Relaxed structures: Immm RbO(011) on R-3c Fe2O3(01-12)

3 cells of RbO(011) on 2 of Fe2O3(01-12), with [11-1] along [2-1-10]; the film is strained by −1.1% and −4.7% in the plane and +2.5% along its normal. The learned potential PET-MAD placed the film on the substrate, for up to three pairs of terminations. DFT then relaxed up to 6 Å on each side of the interface, with the rest of the substrate held and the rest of the film rigid, and the same atoms of each slab alone.

The interface (48 Fe, 96 O and 24 Rb atoms), relaxed in r2SCAN+rVV10:
168
Lattice="4.9925 0 0 0 10.7993 0 0 0 53.76" pbc="T T F"
O 1.752 1.476 7.251
O 0.748 4.176 7.25
O 1.752 6.875 7.251
O 0.748 9.575 7.25
Fe 0.171 0.567 7.671
Fe 2.327 3.267 7.672
Fe 0.171 5.967 7.671
Fe 2.327 8.667 7.672
O 4.027 2.062 8.217
O 3.464 4.761 8.217
O 4.027 7.461 8.217
O 3.464 10.161 8.217
Fe 2.541 0.875 9.024
Fe 4.95 3.574 9.023
Fe 2.541 6.275 9.024
Fe 4.95 8.974 9.023
O 0.787 0.126 9.462
O 1.712 2.824 9.462
O 0.787 5.526 9.462
O 1.712 8.224 9.462
O 3.268 1.038 10.807
O 4.223 3.739 10.806
O 3.268 6.437 10.807
O 4.223 9.138 10.806
Fe 0.003 0.26 11.181
Fe 2.494 2.961 11.182
Fe 0.003 5.66 11.181
Fe 2.494 8.36 11.182
O 0.962 1.763 11.906
O 1.534 4.463 11.906
O 0.962 7.163 11.906
O 1.534 9.863 11.906
Fe 2.496 0.539 12.678
Fe 0 3.239 12.678
Fe 2.496 5.939 12.678
Fe 0 8.639 12.678
O 3.263 2.472 13.029
O 4.225 5.172 13.029
O 3.263 7.872 13.029
O 4.225 10.572 13.029
O 1.729 0.662 14.438
O 0.767 3.362 14.438
O 1.729 6.062 14.438
O 0.767 8.761 14.438
Fe 2.496 2.595 14.789
Fe 0 5.295 14.789
Fe 2.496 7.995 14.789
Fe 0 10.695 14.789
O 4.03 1.371 15.562
O 3.458 4.071 15.562
O 4.03 6.771 15.562
O 3.458 9.471 15.562
Fe 2.496 0.147 16.334
Fe 0 2.847 16.334
Fe 2.496 5.547 16.334
Fe 0 8.247 16.334
O 1.729 2.08 16.685
O 0.767 4.78 16.685
O 1.729 7.48 16.685
O 0.767 10.18 16.685
O 3.263 0.27 18.094
O 4.225 2.97 18.094
O 3.263 5.67 18.094
O 4.225 8.37 18.094
Fe 2.496 2.203 18.445
Fe 0 4.903 18.445
Fe 2.496 7.603 18.445
Fe 0 10.303 18.445
O 0.962 0.98 19.218
O 1.534 3.679 19.218
O 0.962 6.379 19.218
O 1.534 9.079 19.218
Fe 0 2.455 19.991
Fe 2.496 5.155 19.991
Fe 0 7.855 19.991
Fe 2.496 10.555 19.991
O 3.263 1.689 20.341
O 4.225 4.389 20.341
O 3.263 7.088 20.341
O 4.225 9.788 20.341
O 0.767 2.578 21.75
O 1.729 5.278 21.75
O 0.767 7.978 21.75
O 1.729 10.678 21.75
Fe 2.496 1.812 22.101
Fe 0 4.511 22.101
Fe 2.496 7.211 22.101
Fe 0 9.911 22.101
O 4.026 0.588 22.871
O 3.464 3.281 22.866
O 4.021 5.989 22.853
O 3.462 8.691 22.867
Fe 4.987 2.075 23.649
Fe 2.492 4.756 23.625
Fe 4.974 7.468 23.627
Fe 2.507 10.167 23.644
O 1.715 1.3 24.03
O 0.779 3.989 24.021
O 1.698 6.705 24.011
O 0.784 9.408 24.029
O 3.303 4.869 25.331
O 4.163 7.56 25.348
O 4.204 2.135 25.39
O 3.3 10.274 25.392
Fe 2.425 1.433 25.801
Fe 0.071 4.136 25.836
Fe 2.376 6.847 25.787
Fe 0.088 9.553 25.817
O 0.958 5.644 26.635
O 1.529 8.338 26.64
O 0.997 0.229 26.678
O 1.581 2.921 26.651
Fe 2.707 4.45 27.13
Fe 4.768 7.139 27.135
Fe 4.839 1.75 27.216
Fe 2.679 9.857 27.214
O 4.234 3.491 27.647
O 3.284 6.176 27.655
O 4.188 8.864 27.651
O 3.357 0.767 27.758
Rb 1.556 6.481 29.969
Rb 4.829 10.082 30.043
Rb 3.067 2.737 30.088
O 2.317 8.996 30.841
O 0.586 1.8 30.898
O 3.902 5.358 30.906
O 1.377 8.549 31.88
O 4.657 1.368 31.954
O 2.998 4.981 31.963
Rb 2.176 0.311 32.521
Rb 0.513 3.931 32.529
Rb 3.885 7.56 32.502
Rb 4.638 1.286 34.83
Rb 2.975 4.888 34.835
Rb 1.32 8.484 34.822
O 2.126 0.224 35.421
O 0.462 3.824 35.421
O 3.79 7.424 35.421
O 4.57 3.449 36.586
O 2.906 7.048 36.586
O 1.242 10.648 36.586
Rb 2.048 2.373 37.175
Rb 0.384 5.973 37.175
Rb 3.712 9.572 37.175
Rb 4.495 3.401 39.494
Rb 2.831 7 39.494
Rb 1.167 10.6 39.494
O 1.978 2.32 40.078
O 0.313 5.92 40.078
O 3.642 9.52 40.078
O 1.094 1.945 41.243
O 4.422 5.544 41.243
O 2.758 9.144 41.243
Rb 3.564 0.869 41.832
Rb 1.9 4.469 41.832
Rb 0.235 8.069 41.832
Rb 1.021 1.882 44.142
Rb 4.35 5.482 44.142
Rb 2.685 9.082 44.142
O 3.501 0.839 44.756
O 1.837 4.439 44.756
O 0.173 8.039 44.756
O 2.576 0.414 45.875
O 0.912 4.014 45.875
O 4.24 7.614 45.875
Rb 3.378 2.954 46.511
Rb 1.714 6.554 46.511
Rb 0.05 10.154 46.511

The strained slab of Immm RbO(011) alone (24 O and 24 Rb atoms), relaxed in r2SCAN+rVV10:
48
Lattice="4.9925 0 0 0 10.7993 0 0 0 30.24" pbc="T T F"
Rb 3.134 2.888 6.946
Rb 4.799 10.082 6.948
Rb 1.474 6.483 6.953
O 0.616 1.831 7.597
O 3.952 5.431 7.606
O 2.284 9.031 7.603
O 4.65 1.393 8.674
O 2.993 4.991 8.681
O 1.325 8.593 8.68
Rb 2.159 0.355 9.323
Rb 0.501 3.947 9.328
Rb 3.827 7.551 9.328
Rb 4.647 1.277 11.626
Rb 2.983 4.878 11.626
Rb 1.32 8.477 11.625
O 2.132 0.212 12.212
O 0.468 3.812 12.212
O 3.796 7.412 12.212
O 4.577 3.437 13.377
O 2.913 7.037 13.377
O 1.248 10.637 13.377
Rb 2.054 2.361 13.966
Rb 0.39 5.961 13.966
Rb 3.718 9.561 13.966
Rb 4.502 3.389 16.285
Rb 2.838 6.989 16.285
Rb 1.174 10.588 16.285
O 1.984 2.308 16.869
O 0.32 5.908 16.869
O 3.648 9.508 16.869
O 1.1 1.933 18.034
O 4.428 5.533 18.034
O 2.764 9.133 18.034
Rb 3.57 0.857 18.622
Rb 1.906 4.457 18.622
Rb 0.242 8.057 18.622
Rb 1.028 1.87 20.933
Rb 4.356 5.47 20.933
Rb 2.692 9.07 20.933
O 3.508 0.827 21.547
O 1.844 4.427 21.547
O 0.179 8.027 21.547
O 2.583 0.402 22.666
O 0.919 4.002 22.666
O 4.247 7.602 22.666
Rb 3.385 2.943 23.302
Rb 1.72 6.542 23.302
Rb 0.056 10.142 23.302
